Relaxed structures from a DFT study of these cases:
- an O vacancy with 2 N in place of 2 O beside it near the interface of amorphous SiO2 on amorphous InGaZnO4 (model 2)
- an O vacancy near the interface of amorphous SiO2 on amorphous InGaZnO4 (model 2)

They can include metastable forms and reference structures, such as a clean host or a free molecule. Learned potentials proposed many of the starting structures, and made any amorphous part.

A periodic cell (Ga20In20N2O147Si35Zn20, charge +1, net moment 1 μB), relaxed in r2SCAN:
244
Lattice="11 0 0 0 11 0 0 0 26.7144" pbc="T T T"
In 0.008 8.978 0.024
O 6.981 1.425 0.125
In 8.414 5.78 0.094
O 3.533 9.007 0.149
Zn 9.019 1.1 0.201
O 7.248 3.93 0.533
Zn 10.711 3.466 0.632
O 6.707 6.888 0.734
Zn 5.877 0.145 0.931
O 6.785 9.457 0.89
O 9.747 10.476 0.945
Ga 2.55 10.469 1.084
Zn 2.682 7.513 1.233
O 9.747 7.715 1.244
Zn 2.355 2.515 1.694
O 3.965 6.18 1.684
O 4.228 0.015 1.786
O 9.523 2.331 1.779
O 1.445 9.131 1.807
O 1.619 0.805 2.133
O 0.998 4.021 2.052
O 9.072 5.276 2.098
In 8.505 9.146 2.195
Zn 10.732 6.469 2.317
Zn 10.572 0.669 2.399
In 7.901 3.4 2.558
In 5.734 6.589 2.578
O 1.499 6.777 2.94
O 3.533 3.262 2.954
In 2.855 5.185 3.186
O 6.612 1.958 3.351
O 7.48 7.589 3.431
Ga 4.565 10.228 3.453
O 8.977 10.734 3.474
Ga 1.639 8.534 3.62
O 6.767 5.011 3.672
O 3.542 8.718 3.7
O 6.365 10.146 3.745
Ga 8.501 5.939 3.827
In 0.095 3.53 3.858
Zn 4.824 2.348 4.011
Zn 1.927 0.741 4.18
Ga 7.434 0.586 4.286
O 0.177 1.547 4.269
O 9.15 3.994 4.395
O 4.46 6.218 4.404
O 10.089 6.661 4.411
O 3.853 0.582 4.488
O 0.913 9.944 4.617
O 1.606 4.589 5.085
Zn 6.863 8.627 5.065
Zn 10.085 10.985 5.131
Ga 5.732 5.1 5.349
Ga 3.744 7.675 5.438
O 1.82 7.729 5.539
O 8.579 1.211 5.615
O 4.585 3.602 5.585
O 5.045 8.971 5.959
O 8.349 9.448 6.002
In 0.313 6.261 6.06
O 6.694 6.644 6.136
Ga 2.81 3.569 6.171
In 8.999 3.13 6.344
O 6.122 0.905 6.396
O 2.455 1.737 6.363
In 4.226 0.09 6.544
O 7.025 4.149 6.505
Ga 1.086 9.404 6.455
O 10.982 10.897 6.942
O 4.038 6.607 7.003
O 10.96 3.024 7.071
O 9.605 5.27 7.119
Zn 7.825 0.277 7.265
Ga 0.865 1.454 7.315
Ga 7.803 5.681 7.302
O 2.685 9.791 7.273
Zn 6.165 2.584 7.371
O 10.85 8.222 7.425
Zn 5.597 7.729 7.47
Ga 9.016 8.697 7.484
O 2.881 4.061 7.949
O 8.167 2.182 8.125
O 1.154 6.034 8.12
O 8.091 7.3 8.334
Ga 3.097 5.893 8.381
Zn 0.008 4.429 8.475
O 4.237 0.631 8.658
O 8.381 9.979 8.696
Zn 3.209 2.418 8.939
O 5.419 8.728 9.044
O 1.387 1.581 9.089
O 5.466 2.988 9.115
Ga 0.743 7.668 9.161
In 3.518 9.64 9.182
O 7.613 4.891 9.265
O 2.663 7.577 9.553
Zn 9.998 10.273 9.731
Ga 8.653 2.759 9.783
O 4.455 5.778 9.76
Ga 8.749 6.298 9.786
Ga 5.855 4.568 9.927
O 0.726 9.463 9.913
N 10.296 3.771 10.219
O 10.364 7.003 10.206
O 9.673 1.086 10.368
Ga 0.274 2.104 10.434
In 6.986 8.91 10.353
In 5.197 1.253 10.511
O 3.568 2.545 10.902
O 7.427 2.373 11.131
Ga 3.784 7.059 11.122
O 3.614 10.549 11.091
O 7.845 7.012 11.213
O 6.359 10.724 11.24
O 8.877 9.534 11.362
In 1.601 10.21 11.685
O 5.706 4.588 11.845
In 8.19 0.49 11.876
Zn 10.455 4.681 11.919
O 5.365 7.893 11.886
N 0.938 1.288 11.999
Ga 3.836 3.925 11.994
O 3.144 5.676 12.245
O 2.743 8.281 12.237
In 9.64 7.878 12.337
Zn 7.011 3.291 12.829
O 10.836 6.274 12.832
In 6.647 6.373 12.835
In 4.366 9.612 12.871
Zn 1.468 7.151 13.132
O 0.316 9.056 13.263
O 5.703 2.097 13.404
O 8.152 4.774 13.412
O 2.92 3.461 13.528
O 10.417 3.555 13.653
O 2.383 10.552 13.744
O 8.777 0.822 13.751
In 1.119 2.248 13.847
O 8.142 7.534 13.878
O 5.482 10.587 14.209
In 3.342 5.239 14.429
Si 1.068 9.944 14.443
O 5.243 6.291 14.457
Si 9.219 4.202 14.563
Si 5.447 1.129 14.676
O 0.059 0.166 14.834
Si 9.414 0.087 15.009
O 2.046 6.674 15.107
O 8.937 9.563 15.202
O 4.004 1.524 15.34
O 8.273 3.162 15.362
Si 8.136 8.184 15.367
O 3.98 8.324 15.587
O 1.587 2.692 15.727
O 9.816 5.17 15.73
Si 5.264 7.335 15.74
O 6.567 8.247 15.797
O 1.399 9.097 15.773
O 6.508 1.357 15.907
Si 2.464 7.93 16.081
Si 3.101 2.524 16.189
O 3.845 4.084 16.22
O 9.082 0.871 16.369
Si 7.907 1.974 16.403
O 8.842 7.369 16.555
O 5.029 6.34 16.995
Si 9.373 5.947 17.097
Si 4.614 4.852 17.484
O 2.525 7.653 17.65
O 3.069 2.071 17.718
O 7.929 2.513 17.925
O 5.891 4.005 17.877
O 8.217 5.151 17.898
O 10.545 6.239 18.171
O 0.683 0.876 18.445
Si 7.38 3.909 18.505
O 3.593 4.922 18.702
Si 1.946 1.865 18.845
Si 2.552 8.005 19.238
O 1.33 3.281 19.311
O 9.83 9.844 19.266
O 2.958 9.542 19.498
Si 10.803 0.125 19.597
Si 10.827 6.616 19.736
O 1.104 7.597 19.799
O 2.833 1.171 20.012
O 3.626 7.122 20.044
O 7.34 3.912 20.113
Si 3.761 5.528 20.207
O 9.861 1.194 20.392
O 9.645 7.488 20.43
O 0.079 5.23 20.551
Si 9.248 9.049 20.605
Si 2.514 10.688 20.566
Si 1.21 4.074 20.716
O 0.916 10.584 20.659
O 5.225 5.282 20.77
O 7.656 9.103 20.959
O 2.608 4.824 21.083
Si 6.465 4.458 21.372
Si 9.347 0.63 21.834
O 0.942 2.931 21.828
O 9.781 10.019 21.849
O 7.726 0.573 21.951
O 3.158 10.553 22.011
O 5.843 3.234 22.225
Si 7.202 10.035 22.239
O 7.335 5.447 22.271
O 5.612 9.884 22.326
O 10.013 1.541 22.985
Si 4.376 10.625 23.044
Si 0.443 2.279 23.211
O 4.881 1.102 23.437
O 9.612 4.964 23.435
O 8.797 7.388 23.358
Si 8.252 5.862 23.532
Si 5.309 2.639 23.611
O 7.815 9.717 23.716
O 1.377 1.21 24.023
O 3.952 3.374 24.178
O 0.473 3.467 24.291
O 0.927 5.995 24.29
Si 8.857 8.652 24.369
O 3.864 9.904 24.386
Si 10.77 4.882 24.532
O 6.471 2.847 24.737
O 3.211 7.327 24.793
O 10.303 9.148 24.812
O 7.551 5.632 24.94
Si 2.057 6.352 25.389
O 5.577 8.297 25.429
Si 3.994 8.635 25.363
Si 1.214 1.239 25.651
Si 3.466 3.509 25.712
O 8.158 8.175 25.788
O 2.748 4.94 25.924
O 10.24 4.895 26.087
O 10.797 1.79 26.214
O 1.55 10.774 26.245
O 2.39 2.337 26.254
Si 6.376 2.898 26.358
Si 6.727 8.227 26.528
O 1.312 7.127 26.599
O 4.768 3.159 26.661

A periodic cell (Ga20In20N2O147Si35Zn20, charge +2), relaxed in r2SCAN:
244
Lattice="11 0 0 0 11 0 0 0 26.7144" pbc="T T T"
In 8.465 5.742 0.041
O 7.035 1.413 0.135
O 3.626 9.029 0.14
Zn 9.078 1.096 0.184
O 7.301 3.92 0.541
Zn 10.783 3.458 0.636
O 6.787 6.869 0.726
Zn 5.929 0.1 0.885
O 6.872 9.435 0.888
O 9.823 10.474 0.922
Ga 2.628 10.479 1.069
Zn 2.791 7.529 1.225
O 9.858 7.717 1.238
Zn 2.417 2.536 1.713
O 4.069 6.192 1.705
O 4.3 0.031 1.798
O 9.597 2.314 1.781
O 1.541 9.142 1.801
O 1.687 0.814 2.135
O 1.057 4.034 2.078
O 9.135 5.283 2.073
In 8.614 9.13 2.163
Zn 10.851 6.437 2.254
Zn 10.659 0.67 2.376
In 8.005 3.427 2.553
In 5.844 6.597 2.586
O 1.601 6.785 2.934
O 3.556 3.25 3.051
In 2.951 5.207 3.192
O 6.702 2.004 3.365
O 7.573 7.61 3.442
O 9.085 10.74 3.445
Ga 4.647 10.254 3.465
Ga 1.727 8.538 3.599
O 6.882 5.037 3.723
O 3.639 8.73 3.706
Ga 8.621 5.959 3.81
O 6.447 10.188 3.772
In 0.205 3.521 3.912
Zn 4.915 2.35 4.005
Zn 2.002 0.705 4.141
Ga 7.569 0.609 4.195
O 0.275 1.54 4.339
O 9.25 3.997 4.403
O 4.578 6.218 4.43
O 10.215 6.67 4.356
O 3.929 0.599 4.526
O 0.994 9.937 4.596
O 1.746 4.621 5.092
Zn 6.973 8.661 5.073
Zn 10.107 10.936 5.143
Ga 5.88 5.158 5.393
Ga 3.846 7.696 5.422
O 1.923 7.749 5.547
O 8.587 1.219 5.628
O 4.747 3.598 5.673
In 0.403 6.298 6.027
O 5.146 8.998 5.958
O 8.495 9.426 5.974
Ga 2.909 3.585 6.164
O 6.798 6.657 6.251
In 9.073 3.139 6.361
Ga 1.173 9.418 6.433
O 2.582 1.768 6.489
In 4.315 0.081 6.582
O 6.139 0.984 6.65
O 7.149 4.153 6.62
O 0.105 3.114 6.946
O 0.042 10.896 6.9
O 4.125 6.646 7.002
O 9.737 5.343 7.073
Ga 0.87 1.478 7.217
Zn 5.897 2.77 7.26
O 2.757 9.852 7.273
Zn 7.892 0.424 7.357
Ga 7.943 5.717 7.414
O 10.939 8.238 7.417
Zn 5.643 7.789 7.504
Ga 9.103 8.742 7.505
O 3.119 4.056 7.945
O 1.266 6.054 8.116
O 8.683 2.1 8.274
Ga 3.149 5.919 8.329
Zn 0.056 4.463 8.424
O 8.191 7.379 8.459
O 8.503 10.082 8.689
O 4.231 0.756 8.811
Zn 3.044 2.328 8.86
O 5.407 8.874 9.028
O 1.264 1.543 9.055
Ga 0.821 7.707 9.134
O 8.03 4.885 9.238
In 3.452 9.768 9.235
O 6.05 2.964 9.305
O 2.721 7.709 9.547
Ga 7.949 3.046 9.622
O 4.36 5.826 9.783
O 0.863 9.543 9.789
Zn 10.065 10.247 9.78
Ga 8.933 6.337 9.9
Ga 0.067 2.098 10.308
N 10.584 3.947 10.283
Ga 5.221 4.316 10.268
O 10.516 7.114 10.277
In 7.028 8.883 10.28
O 3.803 3.077 10.654
In 5.059 1.261 10.783
Ga 3.719 7.152 11.094
O 10.479 0.623 11.194
O 3.462 10.777 11.189
O 7.898 2.332 11.327
N 0.853 3.507 11.336
O 7.923 6.991 11.289
O 8.835 9.484 11.283
O 6.327 10.671 11.315
Ga 2.587 4.085 11.636
In 1.432 10.236 11.668
O 5.36 7.848 11.786
O 5.914 4.657 11.9
In 8.312 0.405 11.976
Zn 10.514 4.728 12.173
O 2.915 5.853 12.183
O 2.721 8.506 12.286
In 9.543 7.929 12.474
In 4.605 9.619 12.633
Zn 6.896 3.228 12.817
In 6.662 6.303 12.87
O 5.504 1.893 12.985
O 10.791 6.39 12.971
Zn 1.451 7.279 13.127
O 0.148 9.249 13.213
O 2.665 3.577 13.396
O 1.47 0.398 13.505
O 10.144 3.39 13.646
In 0.961 2.428 13.876
O 7.847 4.542 13.888
O 8.232 10.98 13.927
O 8.086 7.396 13.981
In 3.334 5.279 14.329
O 5.106 10.611 14.26
Si 5.156 1.196 14.444
O 5.148 6.387 14.412
Si 0.666 10.266 14.41
Si 9.089 3.946 14.776
O 3.721 1.705 15.03
O 2.065 6.824 15.006
O 10.542 0.125 15.175
Si 8.979 10.637 15.289
O 1.552 9.416 15.434
O 3.968 8.491 15.54
O 6.193 1.708 15.587
O 8.577 2.698 15.65
Si 8.05 7.836 15.555
O 9.096 9.052 15.617
Si 5.147 7.414 15.716
O 1.473 2.933 15.76
O 9.87 4.942 15.799
O 6.505 8.235 15.84
Si 2.427 8.148 15.92
Si 2.991 2.63 16.119
O 3.853 4.118 16.155
Si 7.553 1.741 16.455
O 8.24 0.29 16.55
O 8.382 6.768 16.698
O 4.729 6.449 16.943
Si 9.414 5.627 17.208
Si 4.704 4.894 17.376
O 6.211 4.4 17.467
O 2.282 7.935 17.493
O 3.067 1.999 17.578
O 7.386 2.225 17.982
O 10.558 6.303 18.123
O 8.685 4.551 18.156
O 0.712 0.862 18.412
Si 7.324 3.76 18.477
Si 1.996 1.839 18.775
O 3.95 4.64 18.754
Si 2.525 8.034 19.098
O 1.407 3.266 19.245
O 9.9 9.832 19.264
O 3.007 9.513 19.51
Si 10.855 0.125 19.59
O 3.659 7.036 19.637
Si 10.855 6.611 19.707
O 1.152 7.564 19.787
O 2.916 1.152 19.916
O 6.991 3.865 20.032
Si 3.833 5.52 20.131
O 9.902 1.192 20.375
O 9.691 7.484 20.43
O 0.08 5.192 20.475
Si 2.583 10.696 20.536
Si 1.246 4.072 20.643
Si 9.306 9.048 20.603
O 0.983 10.625 20.653
O 2.611 4.892 20.963
O 5.178 5.479 20.986
O 7.717 9.117 20.959
Si 6.386 4.498 21.396
Si 9.418 0.632 21.832
O 1.031 2.943 21.79
O 9.851 10.021 21.843
O 7.801 0.58 21.982
O 3.231 10.607 21.983
O 7.46 5.362 22.201
Si 7.269 10.041 22.246
O 5.787 3.276 22.261
O 5.677 9.902 22.328
O 10.112 1.548 22.964
Si 4.432 10.633 23.035
Si 0.542 2.288 23.181
O 8.842 7.362 23.325
O 9.708 4.958 23.423
O 4.926 1.098 23.483
Si 8.327 5.823 23.485
Si 5.319 2.643 23.645
O 7.881 9.695 23.719
O 1.462 1.22 24.019
O 3.964 3.364 24.225
O 0.576 3.47 24.272
O 1.008 5.998 24.311
Si 8.924 8.617 24.346
O 3.905 9.873 24.353
Si 10.857 4.875 24.525
O 6.493 2.852 24.759
O 3.301 7.3 24.824
O 10.374 9.106 24.787
O 7.608 5.588 24.887
Si 2.132 6.344 25.415
O 5.659 8.308 25.423
Si 4.073 8.63 25.351
Si 1.269 1.243 25.643
Si 3.508 3.504 25.759
O 8.239 8.129 25.775
O 2.8 4.937 25.987
O 10.313 4.877 26.081
O 10.848 1.791 26.2
O 1.608 10.778 26.243
O 2.43 2.335 26.296
Si 6.418 2.885 26.377
Si 6.809 8.209 26.517
O 1.394 7.132 26.622
O 4.811 3.145 26.707
In 0.091 8.976 26.709

A periodic cell (Ga20In20N2O147Si35Zn20, charge +2), relaxed in r2SCAN:
244
Lattice="11 0 0 0 11 0 0 0 26.7144" pbc="T T T"
In 8.369 5.746 0.048
O 6.978 1.444 0.149
In 0.001 9.04 0.066
Zn 9.011 1.166 0.202
O 3.529 9.039 0.168
O 7.225 3.941 0.541
Zn 10.714 3.518 0.601
O 6.713 6.893 0.749
Zn 5.873 0.143 0.905
O 6.793 9.468 0.906
O 9.735 10.568 1.029
Ga 2.556 10.519 1.097
Zn 2.659 7.564 1.236
O 9.754 7.854 1.33
Zn 2.337 2.557 1.669
O 3.949 6.23 1.675
O 4.235 0.053 1.785
O 9.53 2.4 1.777
O 1.441 9.191 1.815
O 1.005 4.073 2.014
O 9.076 5.336 2.06
O 1.629 0.85 2.177
Zn 10.714 6.537 2.311
In 8.46 9.212 2.276
Zn 10.548 0.74 2.446
In 7.881 3.425 2.561
In 5.717 6.637 2.577
O 1.494 6.845 2.903
O 3.488 3.293 2.964
In 2.826 5.232 3.16
O 6.604 2.004 3.396
Ga 4.578 10.243 3.437
O 7.463 7.624 3.462
O 8.958 10.819 3.536
O 6.753 5.057 3.638
Ga 1.614 8.594 3.629
O 3.526 8.754 3.7
In 0.062 3.605 3.802
Ga 8.497 5.974 3.802
O 6.381 10.164 3.756
Zn 4.8 2.381 3.987
O 0.132 1.611 4.22
Zn 1.931 0.851 4.254
Ga 7.325 0.653 4.442
O 9.125 4.041 4.359
O 4.437 6.245 4.403
O 10.086 6.702 4.384
O 3.878 0.597 4.485
O 0.886 10.017 4.615
O 1.555 4.665 5.034
Zn 10.067 0.009 5.146
Zn 6.886 8.645 5.119
Ga 5.734 5.131 5.316
Ga 3.709 7.702 5.428
O 1.779 7.784 5.516
O 4.579 3.629 5.571
O 8.635 1.265 5.66
O 5.034 8.992 5.953
Ga 2.778 3.647 6.084
In 0.252 6.33 6.086
O 8.352 9.504 6.075
O 6.199 0.924 6.243
O 2.341 1.827 6.159
O 6.637 6.705 6.157
In 8.969 3.233 6.343
O 7.019 4.204 6.427
In 4.316 0.026 6.494
Ga 1.077 9.465 6.457
O 10.979 10.984 6.899
O 9.527 5.319 7.049
O 3.939 6.677 7.016
Ga 0.85 1.548 7.243
O 10.879 3.08 7.17
O 2.678 9.869 7.247
Zn 7.888 0.348 7.333
Zn 6.143 2.646 7.253
Ga 7.73 5.771 7.355
O 10.859 8.315 7.436
Zn 5.537 7.725 7.48
Ga 9.015 8.744 7.581
O 2.819 4.129 7.849
O 8.034 2.242 8.121
O 1.034 6.081 8.163
Ga 2.946 5.954 8.356
O 8.194 7.323 8.425
Zn 10.851 4.506 8.522
O 4.36 0.605 8.555
Zn 3.347 2.554 8.848
O 8.322 10.032 8.771
O 1.592 1.665 8.937
O 5.368 3.031 8.985
O 7.285 5.106 9.11
O 5.39 8.692 9.054
Ga 0.663 7.812 9.215
In 3.512 9.664 9.155
O 2.573 7.681 9.54
Ga 8.628 2.698 9.816
Ga 5.695 4.633 9.833
O 4.195 5.716 9.798
Ga 8.832 6.07 9.881
O 0.589 9.626 9.96
Zn 9.786 10.371 10.017
O 9.864 1.311 10.072
N 9.73 4.28 10.175
O 10.293 7.228 10.264
In 7.003 8.806 10.323
In 5.265 1.25 10.382
Ga 0.575 1.768 10.379
O 3.621 2.54 10.838
O 3.5 10.569 11.029
O 7.331 2.117 11.073
Ga 3.696 7.056 11.133
O 7.866 6.956 11.224
O 6.084 10.551 11.279
O 8.68 9.638 11.537
In 1.569 10.118 11.747
O 5.679 4.55 11.772
Ga 3.78 3.959 11.917
O 5.328 7.819 11.856
N 0.998 1.216 12.04
Zn 10.282 4.665 12.001
O 3.084 5.666 12.282
In 9.636 7.909 12.315
O 2.716 8.256 12.253
In 7.571 0.322 12.459
Zn 7.013 3.307 12.661
O 10.805 6.275 12.841
In 6.66 6.368 12.83
In 4.402 9.625 12.756
Zn 1.454 7.089 13.188
O 0.343 9.039 13.322
O 8.148 4.705 13.414
O 6.116 1.844 13.462
O 3.048 3.388 13.503
O 10.421 3.526 13.668
O 8.993 0.772 13.763
In 1.149 2.237 13.811
O 2.482 10.482 13.776
O 8.158 7.531 13.882
O 5.654 10.479 14.15
In 3.4 5.17 14.443
O 5.293 6.24 14.458
Si 1.161 9.894 14.491
Si 9.202 4.129 14.591
Si 5.611 0.991 14.762
O 0.188 0.122 14.93
Si 9.548 0.045 15.072
O 2.101 6.597 15.129
O 8.964 9.553 15.241
O 4.161 1.476 15.303
O 8.27 3.077 15.388
Si 8.181 8.157 15.383
O 4.037 8.251 15.629
O 1.703 2.638 15.669
O 9.804 5.101 15.747
Si 5.324 7.271 15.758
O 6.616 8.199 15.83
O 1.468 9.019 15.805
O 6.63 1.168 16.021
Si 2.524 7.848 16.112
Si 3.202 2.443 16.159
O 3.941 3.998 16.215
O 9.221 0.85 16.424
Si 8.003 1.9 16.472
O 8.903 7.334 16.551
O 5.118 6.25 16.996
Si 9.389 5.904 17.109
Si 4.68 4.774 17.495
O 3.112 1.954 17.674
O 2.573 7.567 17.678
O 5.929 3.903 17.928
O 8.214 5.128 17.904
O 8.018 2.475 17.975
O 10.56 6.184 18.184
O 0.713 0.808 18.434
Si 7.43 3.865 18.538
O 3.621 4.873 18.677
Si 1.985 1.792 18.815
O 1.382 3.217 19.274
Si 2.575 7.949 19.258
O 9.847 9.79 19.283
O 2.991 9.483 19.516
Si 10.828 0.071 19.593
Si 10.85 6.569 19.745
O 1.116 7.562 19.803
O 2.868 1.112 19.993
O 7.415 3.883 20.146
O 3.635 7.06 20.073
Si 3.791 5.467 20.188
O 9.891 1.149 20.384
O 0.127 5.174 20.539
O 9.67 7.437 20.457
Si 9.27 9.001 20.628
Si 2.537 10.64 20.567
Si 1.253 4.009 20.681
O 5.27 5.237 20.714
O 0.939 10.536 20.659
O 7.677 9.057 20.988
O 2.657 4.737 21.066
Si 6.51 4.462 21.367
Si 9.369 0.599 21.826
O 0.969 2.874 21.799
O 7.748 0.546 21.941
O 9.798 9.986 21.867
O 3.16 10.528 22.026
O 7.348 5.508 22.236
Si 7.213 10.017 22.242
O 5.885 3.263 22.252
O 5.62 9.885 22.334
O 10.024 1.523 22.977
Si 4.386 10.633 23.044
Si 0.451 2.268 23.191
O 4.876 1.123 23.413
O 9.608 4.97 23.408
O 8.855 7.403 23.393
Si 8.263 5.886 23.506
Si 5.311 2.653 23.611
O 7.802 9.711 23.736
O 1.379 1.216 24.033
O 3.954 3.392 24.182
O 0.478 3.48 24.253
O 0.922 6.019 24.288
Si 8.861 8.674 24.394
O 3.891 9.939 24.414
Si 10.771 4.894 24.497
O 6.46 2.842 24.755
O 3.201 7.361 24.816
O 7.525 5.638 24.897
O 10.28 9.232 24.868
Si 2.041 6.383 25.396
Si 3.999 8.661 25.378
O 5.579 8.311 25.461
Si 1.202 1.269 25.652
Si 3.457 3.538 25.708
O 8.172 8.16 25.808
O 2.737 4.968 25.927
O 10.223 4.914 26.052
O 10.783 1.824 26.21
O 2.373 2.37 26.259
O 1.531 10.814 26.279
Si 6.352 2.905 26.368
Si 6.74 8.234 26.545
O 1.288 7.159 26.606
O 4.748 3.177 26.673

A periodic cell (Ga20In20N2O147Si35Zn20, charge +3, net moment 1 μB), relaxed in r2SCAN:
244
Lattice="11 0 0 0 11 0 0 0 26.7144" pbc="T T T"
O 4.682 3.109 0.027
O 1.318 7.048 0.01
O 3.477 9.149 0.025
In 8.331 5.767 0.052
Zn 8.917 1.133 0.195
O 6.926 1.44 0.177
Zn 10.583 3.426 0.584
O 7.162 3.96 0.605
O 6.664 6.927 0.695
Zn 5.846 0.116 0.93
O 6.794 9.466 0.919
O 9.723 10.534 0.97
Ga 2.531 10.557 1.055
Zn 2.79 7.662 1.215
O 9.834 7.732 1.166
Zn 2.211 2.675 1.636
Zn 0.022 6.252 1.694
O 4.207 0.033 1.812
O 9.444 2.32 1.766
O 4.003 6.312 1.752
O 1.492 9.179 1.797
O 0.838 4.172 1.952
O 9.087 5.358 2.043
O 1.586 0.902 2.073
In 8.565 9.083 2.165
Zn 10.572 0.74 2.412
In 7.938 3.493 2.616
In 5.81 6.679 2.596
O 3.282 3.369 3.036
O 1.425 6.792 2.96
In 2.916 5.379 3.29
O 7.508 7.708 3.447
O 9.227 10.638 3.398
O 6.529 2.181 3.473
Ga 4.57 10.275 3.483
Ga 1.592 8.537 3.613
O 6.878 5.152 3.705
O 3.539 8.77 3.72
Ga 8.68 6.072 3.776
O 6.394 10.322 3.805
Zn 4.691 2.493 3.894
In 0.226 3.629 3.889
Zn 1.913 0.738 4.087
O 0.21 1.623 4.23
O 9.271 4.111 4.36
O 3.83 0.674 4.483
O 4.558 6.31 4.468
Ga 7.067 0.849 4.617
O 10.008 6.948 4.616
O 0.937 9.995 4.605
O 1.695 4.699 5.12
Zn 6.972 8.759 5.093
Zn 10.047 10.971 5.122
Ga 5.89 5.237 5.367
O 8.612 1.291 5.516
O 1.857 7.802 5.542
Ga 3.778 7.781 5.463
O 4.646 3.688 5.618
O 5.096 9.084 5.947
In 0.315 6.385 6.083
O 8.414 9.581 6.12
Ga 2.824 3.631 6.211
In 9.072 3.24 6.304
O 6.778 6.734 6.282
O 6.154 1.002 6.354
Ga 1.129 9.481 6.448
In 4.218 0.152 6.527
O 7.129 4.226 6.509
O 2.54 1.8 6.56
O 0.101 3.159 6.911
O 0.004 10.993 6.87
Zn 5.849 2.825 7.029
O 9.67 5.328 7.106
O 4.042 6.762 7.059
Zn 8.031 0.396 7.327
Ga 0.822 1.54 7.342
O 2.72 9.869 7.29
Ga 7.899 5.782 7.471
Zn 5.65 7.817 7.477
O 10.943 8.325 7.472
Ga 9.11 8.77 7.604
O 3.036 4.087 7.982
O 8.595 2.141 8.13
O 1.202 6.106 8.137
Zn 0.034 4.478 8.391
Ga 3.079 5.951 8.358
O 8.288 7.366 8.553
O 4.287 0.724 8.657
O 8.56 10.117 8.786
Zn 3.047 2.321 8.907
O 5.905 3.044 8.969
O 5.576 8.873 9.007
O 1.178 1.772 9.17
O 7.823 4.892 9.231
Ga 0.803 7.793 9.198
In 3.629 9.644 9.158
Ga 7.771 3.025 9.459
O 2.701 7.725 9.636
O 4.264 5.763 9.816
O 0.794 9.633 9.898
Ga 9.134 5.999 10.028
Zn 10.03 10.461 10.029
N 10.249 4.201 10.212
Ga 5.218 4.277 10.168
In 7.247 8.735 10.247
O 10.552 7.147 10.346
In 5.341 1.147 10.457
Ga 0.111 2.415 10.555
O 3.956 2.897 10.665
O 7.277 2.148 11.025
O 3.656 10.641 11.066
O 10.094 1.028 11.213
Ga 3.743 6.996 11.196
O 8.093 6.861 11.314
O 6.371 10.509 11.292
O 8.876 9.526 11.434
O 5.465 7.69 11.728
In 1.735 9.995 11.672
O 5.956 4.683 11.811
N 1.188 3.113 11.976
Ga 2.941 3.716 12.011
In 8.119 0.489 12.155
O 2.916 5.638 12.308
Zn 10.902 4.584 12.358
In 9.709 7.887 12.409
O 2.906 8.332 12.377
In 4.838 9.532 12.53
In 6.826 6.322 12.904
Zn 6.558 3.263 12.997
O 10.892 6.304 13.027
O 4.378 3.67 13.287
Zn 1.542 7.173 13.287
O 0.394 9.096 13.269
O 6.279 1.481 13.437
O 1.808 0.206 13.454
In 0.751 2.076 13.8
O 10.02 3.234 13.766
O 7.785 4.571 13.893
O 8.274 7.483 13.989
O 8.515 10.947 14.049
O 5.128 10.324 14.318
In 3.636 5.361 14.365
Si 0.992 10.126 14.402
O 5.355 6.596 14.456
Si 5.528 0.817 14.731
O 2.188 3.348 14.707
Si 8.953 3.884 14.828
O 10.916 0.171 15.055
O 4.151 1.633 15.11
O 2.311 6.799 15.104
Si 9.348 10.656 15.35
O 1.78 9.347 15.542
Si 8.293 7.917 15.559
O 8.184 2.749 15.674
O 9.424 9.072 15.688
Si 3.237 2.739 15.794
O 9.83 4.764 15.892
Si 5.453 7.466 15.867
O 6.77 8.371 15.909
O 4.184 8.433 15.978
O 6.378 0.93 16.113
O 4.133 4.128 16.129
Si 2.623 8.074 16.1
O 8.892 0.418 16.675
Si 7.751 1.555 16.679
O 8.557 6.792 16.665
O 5.307 6.322 17.013
O 2.439 2.206 17.06
Si 9.435 5.578 17.257
Si 4.857 4.843 17.454
O 2.3 7.777 17.631
O 6.101 3.971 17.874
O 7.716 2.076 18.2
O 8.592 4.612 18.223
O 10.6 6.207 18.186
O 0.481 0.906 18.257
Si 1.773 1.893 18.495
O 3.737 4.821 18.587
Si 7.448 3.587 18.691
O 1.276 3.262 19.189
Si 2.52 8 19.228
O 9.875 9.81 19.253
O 2.891 1.145 19.403
Si 10.755 0.165 19.516
O 2.987 9.505 19.541
Si 10.847 6.583 19.764
O 3.655 7.055 19.863
O 1.126 7.559 19.892
Si 3.805 5.472 20.085
O 9.797 1.206 20.321
O 7.279 3.671 20.277
Si 2.579 10.848 20.341
O 9.66 7.467 20.44
O 0.982 10.81 20.534
Si 1.222 4.023 20.622
O 0.083 5.179 20.56
Si 9.284 9.038 20.596
O 5.243 5.25 20.728
O 2.634 4.766 20.928
O 7.69 9.103 20.94
Si 6.414 4.404 21.429
O 3.282 0.003 21.774
Si 9.343 0.645 21.781
O 1.014 2.882 21.757
O 9.83 10.046 21.811
O 7.726 0.58 21.92
O 5.592 9.922 22.226
Si 7.188 10.049 22.184
O 5.73 3.245 22.318
O 7.304 5.431 22.27
O 10.014 1.578 22.913
Si 4.361 10.69 22.922
Si 0.454 2.286 23.142
O 9.591 4.984 23.432
O 8.794 7.399 23.358
Si 8.228 5.876 23.51
O 4.943 1.04 23.6
Si 5.267 2.612 23.698
O 7.782 9.727 23.673
O 1.342 1.211 24.006
O 3.709 9.789 24.102
O 3.876 3.302 24.234
O 0.473 3.484 24.227
Si 8.819 8.68 24.345
O 0.912 6.013 24.36
Si 10.754 4.884 24.515
O 6.413 2.904 24.822
O 10.257 9.212 24.818
O 7.502 5.655 24.912
O 3.199 7.294 24.881
Si 3.945 8.691 25.255
O 5.543 8.443 25.406
Si 2.052 6.312 25.46
Si 1.114 1.246 25.616
Si 3.406 3.464 25.755
O 8.121 8.216 25.767
O 2.727 4.907 25.996
O 10.206 4.898 26.076
O 10.681 1.785 26.153
O 1.445 10.789 26.245
O 2.282 2.332 26.276
Si 6.303 2.911 26.434
Si 6.693 8.28 26.501
In 0.039 9.026 26.707
